Relaxed structures: C2/m CuAl(11-2) on P42/mnm GeO2(110)

1 cell of CuAl(11-2) on 3 of GeO2(110), with [1-10] along [1-10]; the film is strained by +1.1% and −1.3% in the plane and +0.2% along its normal. The learned potential PET-MAD placed the film on the substrate, for up to three pairs of terminations. DFT then relaxed up to 6 Å on each side of the interface, with the rest of the substrate held and the rest of the film rigid, and the same atoms of each slab alone.

The interface (25 Al, 25 Cu, 36 Ge and 72 O atoms), relaxed in r2SCAN+rVV10:
158
Lattice="0 6.2219 0 -8.6258 0 0 0 0 44.8" pbc="T T F"
O -5.753 0.003 6.867
O -2.878 0.003 6.867
O -0.003 0.003 6.867
Ge -7.191 6.22 7.942
Ge -4.315 6.22 7.942
Ge -1.44 6.22 7.942
O -7.189 1.957 7.965
O -4.314 1.957 7.965
O -1.438 1.957 7.965
O -7.19 4.259 7.956
O -4.315 4.259 7.956
O -1.44 4.259 7.956
Ge -5.752 3.109 8.252
Ge -2.877 3.109 8.252
Ge -0.002 3.109 8.252
O -5.75 6.217 9.307
O -2.875 6.217 9.307
O 0 6.217 9.307
O -5.751 3.111 10.049
O -2.876 3.111 10.049
O -0.001 3.111 10.049
O -7.189 1.223 11.233
O -4.313 1.223 11.233
O -1.438 1.223 11.233
O -7.188 4.997 11.237
O -4.313 4.997 11.237
O -1.438 4.997 11.237
Ge -5.751 6.221 11.179
Ge -2.876 6.221 11.179
Ge 0 6.221 11.179
Ge -7.188 3.11 11.288
Ge -4.313 3.11 11.288
Ge -1.438 3.11 11.288
O -5.751 3.111 12.445
O -2.875 3.111 12.445
O 0 3.111 12.445
O -5.751 0 13.135
O -2.875 0 13.135
O 0 0 13.135
Ge -7.188 0 14.346
Ge -4.313 0 14.346
Ge -1.438 0 14.346
O -7.188 1.901 14.346
O -4.313 1.901 14.346
O -1.438 1.901 14.346
Ge -5.751 3.111 14.346
Ge -2.875 3.111 14.346
Ge 0 3.111 14.346
O -7.188 4.321 14.346
O -4.313 4.321 14.346
O -1.438 4.321 14.346
O -5.751 0 15.556
O -2.875 0 15.556
O 0 0 15.556
O -5.751 3.111 16.246
O -2.875 3.111 16.246
O 0 3.111 16.246
Ge -5.751 0 17.456
Ge -2.875 0 17.456
Ge 0 0 17.456
O -7.188 1.21 17.456
O -4.313 1.21 17.456
O -1.438 1.21 17.456
Ge -7.188 3.111 17.456
Ge -4.313 3.111 17.456
Ge -1.438 3.111 17.456
O -7.188 5.012 17.456
O -4.313 5.012 17.456
O -1.438 5.012 17.456
O -5.751 3.111 18.667
O -2.875 3.111 18.667
O 0 3.111 18.667
O -5.751 0 19.357
O -2.875 0 19.357
O 0 0 19.357
Ge -4.314 0.001 20.495
Ge -7.248 0.003 20.602
Ge -1.381 0.001 20.598
O -7.188 1.912 20.597
O -4.311 1.902 20.593
O -1.444 1.913 20.605
Ge -5.755 3.116 20.569
Ge -2.873 3.113 20.577
Ge -0.003 3.118 20.606
O -7.188 4.317 20.582
O -4.309 4.323 20.584
O -1.447 4.315 20.591
O -2.885 0.004 21.75
O -5.745 6.213 21.757
O -0.004 6.218 21.778
O -5.741 3.134 22.48
O -2.881 3.135 22.537
O -0.008 3.148 22.566
Ge -5.784 0.021 23.548
Ge -2.859 0.021 23.533
Ge -7.163 3.085 23.732
Ge -4.321 3.14 23.732
O -7.147 1.199 23.833
O -4.31 1.194 23.81
Ge -1.455 3.151 23.794
O -4.315 5.082 23.809
O -1.547 1.245 23.914
O -1.504 5.053 23.909
O -7.087 5.012 24.005
Ge -0.06 0.07 24.603
O -5.715 3.097 24.9
O -8.609 3.043 25.01
O -2.934 3.218 25.005
Cu -6.886 4.994 26.263
Al -8.294 2.918 26.838
Cu -5.721 2.852 26.826
Al -3.179 3.425 26.786
Al -4.266 0.989 27.243
Cu -1.787 1.424 27.351
Al -0.28 5.663 27.538
Cu -6.732 0.757 27.582
Al -5.271 4.845 28.079
Cu -2.786 5.547 28.068
Cu -1.364 3.604 28.519
Cu -8.612 1.587 29.093
Al -6.014 2.386 29.225
Cu -4.625 0.29 29.745
Al -2.483 1.62 29.661
Al -7.171 6.071 29.876
Cu -1.068 5.636 30.034
Al -3.208 4.306 30.174
Al -8.289 3.546 30.517
Cu -5.732 4.33 30.603
Cu -4.309 2.32 31.186
Cu -2.899 0.294 31.717
Al -0.343 1.061 31.748
Al -5.424 0.316 32.136
Cu -7.555 5.187 32.267
Al -1.474 4.771 32.424
Cu -4.019 4.354 32.58
Al -6.152 3.002 32.711
Al -2.603 2.259 33.1
Cu -0.037 3.029 33.13
Cu -7.272 1.009 33.661
Cu -5.851 5.199 34.192
Al -3.303 5.993 34.278
Cu -1.884 3.898 34.742
Al -8.348 5.242 34.685
Al -4.402 3.491 34.957
Cu -6.943 3.074 35.101
Al -0.444 1.711 35.237
Al -5.552 0.986 35.518
Cu -2.955 1.736 35.612
Cu -1.639 5.899 36.249
Cu -0.202 3.907 36.708
Al -6.059 4.67 36.823
Al -2.692 3.864 37.214
Cu -4.812 2.573 37.283
Al -3.551 0.351 37.624
Cu -1.262 1.805 37.558
Al -7.322 2.374 37.661
Al -8.262 6.105 37.657
Cu -5.924 0.497 37.987

The strained slab of C2/m CuAl(11-2) alone (25 Al and 25 Cu atoms), relaxed in r2SCAN+rVV10:
50
Lattice="0 6.2219 0 -8.6258 0 0 0 0 25.6" pbc="T T F"
Cu -7.151 4.791 7.018
Cu -5.764 2.851 7.381
Al -8.267 2.726 7.479
Al -3.331 3.485 7.617
Al -4.319 1.001 7.7
Cu -1.843 1.558 7.82
Cu -6.785 0.722 8.079
Al -0.407 5.784 8.096
Al -5.362 4.887 8.633
Cu -2.836 5.65 8.673
Cu -1.37 3.659 9.137
Cu -0.038 1.631 9.748
Al -6.099 2.368 9.816
Al -2.552 1.65 10.167
Cu -4.676 0.301 10.328
Al -7.232 6.066 10.408
Cu -1.116 5.673 10.611
Al -3.264 4.325 10.729
Al -8.327 3.575 11.129
Cu -5.777 4.348 11.184
Cu -4.35 2.347 11.753
Cu -2.943 0.334 12.281
Al -0.388 1.1 12.313
Al -5.468 0.355 12.7
Cu -7.6 5.227 12.832
Al -1.518 4.811 12.988
Cu -4.064 4.394 13.144
Al -6.196 3.042 13.275
Al -2.647 2.298 13.664
Cu -0.081 3.068 13.694
Cu -7.316 1.048 14.225
Cu -5.896 5.239 14.756
Al -3.347 6.033 14.842
Al -8.393 5.282 15.249
Cu -1.929 3.937 15.306
Al -4.446 3.53 15.521
Cu -6.987 3.114 15.666
Al -0.489 1.75 15.801
Al -5.597 1.026 16.082
Cu -2.999 1.775 16.176
Cu -1.683 5.938 16.813
Cu -0.247 3.947 17.272
Al -6.104 4.71 17.387
Cu -4.856 2.613 17.847
Al -2.737 3.903 17.778
Cu -1.306 1.845 18.122
Al -3.595 0.391 18.188
Al -7.367 2.413 18.225
Al -8.307 6.144 18.221
Cu -5.969 0.536 18.551

The interface (25 Al, 25 Cu, 36 Ge and 72 O atoms), relaxed in r2SCAN+rVV10:
158
Lattice="0 6.2219 0 -8.6258 0 0 0 0 44.8" pbc="T T F"
O -5.753 0.003 6.884
O -2.878 0.003 6.884
O -0.003 0.003 6.884
O -7.189 1.957 7.983
O -4.314 1.957 7.983
O -1.438 1.957 7.983
O -7.19 4.259 7.973
O -4.315 4.259 7.973
O -1.44 4.259 7.973
Ge -7.191 6.22 7.959
Ge -4.315 6.22 7.959
Ge -1.44 6.22 7.959
Ge -5.752 3.109 8.269
Ge -2.877 3.109 8.269
Ge -0.002 3.109 8.269
O -5.75 6.217 9.325
O -2.875 6.217 9.325
O 0 6.217 9.325
O -5.751 3.111 10.066
O -2.876 3.111 10.066
O -0.001 3.111 10.066
Ge -5.751 6.221 11.197
Ge -2.876 6.221 11.197
Ge 0 6.221 11.197
O -7.189 1.223 11.25
O -4.313 1.223 11.25
O -1.438 1.223 11.25
Ge -7.188 3.11 11.306
Ge -4.313 3.11 11.306
Ge -1.438 3.11 11.306
O -7.188 4.997 11.255
O -4.313 4.997 11.255
O -1.438 4.997 11.255
O -5.751 3.111 12.462
O -2.875 3.111 12.462
O 0 3.111 12.462
O -5.751 0 13.153
O -2.875 0 13.153
O 0 0 13.153
Ge -7.188 0 14.363
Ge -4.313 0 14.363
Ge -1.438 0 14.363
O -7.188 1.901 14.363
O -4.313 1.901 14.363
O -1.438 1.901 14.363
Ge -5.751 3.111 14.363
Ge -2.875 3.111 14.363
Ge 0 3.111 14.363
O -7.188 4.321 14.363
O -4.313 4.321 14.363
O -1.438 4.321 14.363
O -5.751 0 15.573
O -2.875 0 15.573
O 0 0 15.573
O -5.751 3.111 16.264
O -2.875 3.111 16.264
O 0 3.111 16.264
Ge -5.751 0 17.474
Ge -2.875 0 17.474
Ge 0 0 17.474
O -7.188 1.21 17.474
O -4.313 1.21 17.474
O -1.438 1.21 17.474
Ge -7.188 3.111 17.474
Ge -4.313 3.111 17.474
Ge -1.438 3.111 17.474
O -7.188 5.012 17.474
O -4.313 5.012 17.474
O -1.438 5.012 17.474
O -5.751 3.111 18.684
O -2.875 3.111 18.684
O 0 3.111 18.684
O -5.751 0 19.375
O -2.875 0 19.375
O 0 0 19.375
Ge -1.438 6.22 20.51
Ge -4.367 -0.001 20.62
O -7.202 1.909 20.62
O -4.308 1.908 20.615
O -1.432 1.9 20.609
Ge -5.755 3.113 20.62
Ge -2.875 3.113 20.595
Ge -0.001 3.113 20.6
O -7.202 4.313 20.604
O -4.309 4.315 20.601
O -1.432 4.32 20.591
Ge -7.14 6.221 20.613
O -5.763 6.214 21.8
O -2.85 6.207 21.758
O -0.018 6.211 21.771
O -5.77 3.135 22.543
O -2.842 3.138 22.512
O -0.024 3.141 22.573
Ge -2.907 0.01 23.547
Ge -8.619 0.011 23.558
O -4.258 1.218 23.738
Ge -4.293 3.105 23.718
O -1.446 1.185 23.827
Ge -7.213 3.125 23.782
Ge -1.456 3.13 23.816
O -4.258 5.016 23.826
O -7.271 1.214 23.859
O -7.26 5.036 23.92
O -1.44 5.07 23.872
Ge -5.772 0.025 24.403
O -5.755 3.081 24.963
O -2.89 3.109 24.988
O -0.033 3.116 25.056
Cu -4.902 0.304 26.524
Cu -3.664 4.279 26.556
Al -5.512 2.561 26.721
Al -0.058 2.762 26.844
Cu -2.809 1.989 26.977
Al -1.036 0.275 27.38
Cu -7.223 0.73 27.424
Al -5.683 4.854 28.015
Cu -3.292 6.047 28.077
Cu -8.237 4.82 28.326
Al -2.012 3.948 28.36
Cu -6.894 2.817 28.769
Cu -5.404 0.833 29.292
Al -2.863 1.629 29.54
Al -7.915 0.79 29.832
Cu -1.482 5.757 29.961
Al -4.012 5.29 30.23
Cu -6.521 4.839 30.339
Al -0.034 3.519 30.43
Al -5.121 2.753 30.767
Cu -2.51 3.556 30.904
Cu -1.106 1.524 31.445
Al -5.785 0.278 32.013
Cu -8.34 5.733 31.982
Al -2.239 5.754 32.401
Cu -4.371 4.404 32.532
Al -6.915 3.988 32.689
Cu -0.835 3.571 32.845
Al -2.967 2.219 32.976
Al -8.013 1.453 33.345
Cu -5.474 2.241 33.392
Cu -4.081 0.221 33.892
Cu -2.65 4.407 34.464
Al -0.163 5.231 34.558
Al -5.15 4.446 34.946
Cu -7.321 3.116 34.987
Al -1.227 2.626 35.175
Cu -3.747 2.291 35.369
Al -5.84 0.917 35.512
Cu -8.312 0.978 35.918
Al -2.802 0.059 36.032
Cu -7.088 5.106 36.493
Cu -5.648 3.112 36.98
Al -2.847 3.835 37.145
Cu -1.649 1.68 37.457
Al -8.157 3.051 37.466
Al -0.642 5.578 37.523
Cu -6.624 1.015 37.85
Al -4.989 5.339 37.762
Al -4.096 1.548 37.96

The strained slab of C2/m CuAl(11-2) alone (25 Al and 25 Cu atoms), relaxed in r2SCAN+rVV10:
50
Lattice="0 6.2219 0 -8.6258 0 0 0 0 25.6" pbc="T T F"
Cu -5.218 6.202 6.835
Cu -3.901 4.087 7.366
Cu -2.577 2.054 7.842
Al -5.096 2.093 7.965
Al -0.09 2.649 8.056
Al -1.09 0.189 8.169
Cu -7.204 0.696 8.19
Al -5.83 4.806 8.65
Cu -3.538 6.137 8.592
Al -2.156 4.051 9.098
Cu -8.27 4.806 9.156
Cu -6.824 2.788 9.669
Cu -5.447 0.782 10.196
Al -2.887 1.552 10.287
Al -7.968 0.777 10.589
Cu -1.474 5.684 10.803
Al -4.017 5.233 10.891
Cu -6.537 4.824 11.11
Al -0.065 3.475 11.209
Al -5.117 2.72 11.614
Cu -2.567 3.509 11.672
Cu -1.14 1.499 12.217
Al -5.808 0.259 12.792
Cu -8.364 5.715 12.761
Al -2.263 5.736 13.18
Cu -4.395 4.386 13.312
Al -6.939 3.97 13.468
Cu -0.859 3.553 13.624
Al -2.991 2.201 13.755
Al -8.037 1.435 14.124
Cu -5.498 2.223 14.171
Cu -4.105 0.203 14.671
Cu -2.674 4.389 15.243
Al -0.187 5.213 15.337
Al -5.174 4.428 15.725
Cu -7.345 3.098 15.766
Al -1.251 2.607 15.954
Cu -3.771 2.273 16.148
Al -5.864 0.898 16.291
Cu -8.336 0.96 16.697
Al -2.826 0.041 16.811
Cu -7.112 5.088 17.272
Cu -5.672 3.094 17.759
Al -2.871 3.817 17.924
Cu -1.673 1.662 18.236
Al -8.181 3.033 18.245
Al -0.666 5.56 18.302
Al -5.013 5.321 18.541
Cu -6.648 0.997 18.629
Al -4.12 1.53 18.739

The interface (25 Al, 25 Cu, 36 Ge and 72 O atoms), relaxed in r2SCAN+rVV10:
158
Lattice="0 6.2219 0 -8.6258 0 0 0 0 44.8" pbc="T T F"
O -5.753 0.003 6.707
O -2.878 0.003 6.707
O -0.003 0.003 6.707
O -7.189 1.957 7.805
O -4.314 1.957 7.805
O -1.438 1.957 7.805
O -7.19 4.259 7.796
O -4.315 4.259 7.796
O -1.44 4.259 7.796
Ge -7.191 6.22 7.782
Ge -4.315 6.22 7.782
Ge -1.44 6.22 7.782
Ge -5.752 3.109 8.092
Ge -2.877 3.109 8.092
Ge -0.002 3.109 8.092
O -5.75 6.217 9.147
O -2.875 6.217 9.147
O 0 6.217 9.147
O -5.751 3.111 9.889
O -2.876 3.111 9.889
O -0.001 3.111 9.889
Ge -5.751 6.221 11.019
Ge -2.876 6.221 11.019
Ge 0 6.221 11.019
O -7.189 1.223 11.073
O -4.313 1.223 11.073
O -1.438 1.223 11.073
Ge -7.188 3.11 11.128
Ge -4.313 3.11 11.128
Ge -1.438 3.11 11.128
O -7.188 4.997 11.077
O -4.313 4.997 11.077
O -1.438 4.997 11.077
O -5.751 3.111 12.285
O -2.875 3.111 12.285
O 0 3.111 12.285
O -5.751 0 12.975
O -2.875 0 12.975
O 0 0 12.975
Ge -7.188 0 14.186
Ge -4.313 0 14.186
Ge -1.438 0 14.186
O -7.188 1.901 14.186
O -4.313 1.901 14.186
O -1.438 1.901 14.186
Ge -5.751 3.111 14.186
Ge -2.875 3.111 14.186
Ge 0 3.111 14.186
O -7.188 4.321 14.186
O -4.313 4.321 14.186
O -1.438 4.321 14.186
O -5.751 0 15.396
O -2.875 0 15.396
O 0 0 15.396
O -5.751 3.111 16.086
O -2.875 3.111 16.086
O 0 3.111 16.086
Ge -5.751 0 17.297
Ge -2.875 0 17.297
Ge 0 0 17.297
O -7.188 1.21 17.297
O -4.313 1.21 17.297
O -1.438 1.21 17.297
Ge -7.188 3.111 17.297
Ge -4.313 3.111 17.297
Ge -1.438 3.111 17.297
O -7.188 5.012 17.297
O -4.313 5.012 17.297
O -1.438 5.012 17.297
O -5.751 3.111 18.507
O -2.875 3.111 18.507
O 0 3.111 18.507
O -5.751 0 19.197
O -2.875 0 19.197
O 0 0 19.197
Ge -4.314 6.219 20.332
O -7.176 1.906 20.431
O -4.312 1.899 20.431
O -1.452 1.908 20.426
Ge -5.752 3.107 20.419
Ge -2.876 3.11 20.416
Ge 0 3.111 20.436
O -7.172 4.311 20.43
O -4.314 4.318 20.437
O -1.454 4.312 20.426
Ge -7.245 6.219 20.443
Ge -1.384 6.221 20.439
O -0.003 0.001 21.613
O -5.734 6.215 21.592
O -2.899 6.217 21.59
O -8.625 3.115 22.339
O -5.723 3.109 22.374
O -2.896 3.107 22.385
Ge -5.789 6.219 23.381
Ge -2.856 6.214 23.374
Ge -7.182 3.113 23.567
Ge -4.307 3.108 23.635
Ge -1.44 3.102 23.58
O -7.099 1.212 23.733
O -4.319 1.163 23.689
O -1.515 1.189 23.708
O -7.116 5.018 23.716
O -4.306 5.048 23.685
O -1.535 5.004 23.733
Ge -0.042 6.203 24.416
O -8.624 3.122 24.738
O -5.726 3.162 24.844
O -2.879 3.054 24.877
Cu -8.598 2.594 26.591
Al -2.543 2.655 26.62
Al -6.04 3.169 26.604
Cu -1.046 0.408 27.137
Al -7.125 0.753 27.087
Cu -4.624 1.105 27.104
Al -3.147 5.33 27.389
Al -8.26 4.58 27.837
Cu -5.694 5.264 27.864
Cu -4.229 3.305 28.317
Cu -2.867 1.298 28.9
Al -0.323 2.066 28.926
Al -5.351 1.316 29.427
Cu -7.493 6.21 29.538
Al -1.406 5.784 29.603
Cu -3.947 5.35 29.819
Al -6.093 4.012 29.942
Al -2.532 3.259 30.3
Cu -8.617 4.025 30.361
Cu -7.196 2.025 30.927
Cu -5.776 0.006 31.506
Al -3.248 0.777 31.52
Al -8.292 0.026 31.906
Cu -1.798 4.897 32.038
Al -4.342 4.481 32.194
Cu -6.888 4.064 32.351
Al -0.394 2.712 32.481
Al -5.471 1.968 32.87
Cu -2.918 2.735 32.902
Cu -1.51 0.717 33.429
Cu -0.091 4.915 33.962
Al -6.164 5.712 34.036
Al -2.605 4.95 34.44
Cu -4.763 3.601 34.538
Al -7.261 3.221 34.75
Cu -1.19 2.755 34.842
Al -3.33 1.405 34.986
Al -8.391 0.691 35.315
Cu -5.844 1.435 35.41
Cu -4.514 5.607 36.001
Cu -3.042 3.615 36.475
Al -0.517 4.401 36.495
Cu -7.719 2.317 37.049
Al -5.466 3.502 37.063
Cu -4.052 1.495 37.333
Al -1.55 2.038 37.41
Al -2.551 5.807 37.487
Al -6.251 0.282 37.623
Cu -0.124 0.181 37.773
Cu -7.368 4.452 38.147

The strained slab of C2/m CuAl(11-2) alone (25 Al and 25 Cu atoms), relaxed in r2SCAN+rVV10:
50
Lattice="0 6.2219 0 -8.6258 0 0 0 0 25.6" pbc="T T F"
Cu -8.619 2.504 7.03
Al -7.209 0.62 7.302
Al -2.398 2.65 7.324
Al -6.281 3.144 7.35
Cu -4.652 1.188 7.455
Cu -1.108 0.456 7.712
Al -3.184 5.347 7.789
Al -8.514 4.588 8.136
Cu -5.692 5.328 8.297
Cu -4.285 3.326 8.763
Cu -2.971 1.283 9.385
Al -0.338 2.052 9.456
Al -5.479 1.312 9.767
Cu -7.587 6.168 9.902
Al -1.498 5.775 10.056
Al -6.189 4.008 10.337
Cu -4.023 5.342 10.268
Al -2.595 3.254 10.731
Cu -0.064 4.031 10.799
Cu -7.256 2.022 11.369
Cu -5.869 0.005 11.887
Al -3.325 0.793 11.928
Al -8.373 0.028 12.32
Cu -1.879 4.9 12.452
Al -4.423 4.484 12.608
Cu -6.969 4.066 12.765
Al -0.475 2.715 12.895
Al -5.553 1.971 13.285
Cu -2.999 2.737 13.316
Cu -1.592 0.72 13.844
Cu -0.173 4.917 14.376
Al -6.245 5.714 14.45
Al -2.687 4.953 14.854
Cu -4.845 3.604 14.953
Al -7.343 3.224 15.164
Cu -1.271 2.757 15.256
Al -3.412 1.408 15.401
Al -8.473 0.694 15.729
Cu -5.925 1.438 15.825
Cu -4.596 5.609 16.415
Cu -3.123 3.618 16.89
Al -0.599 4.404 16.91
Cu -7.801 2.32 17.463
Al -5.547 3.504 17.478
Cu -4.134 1.497 17.747
Al -1.632 2.041 17.824
Al -2.633 5.809 17.901
Al -6.332 0.285 18.037
Cu -0.205 0.183 18.187
Cu -7.45 4.454 18.561
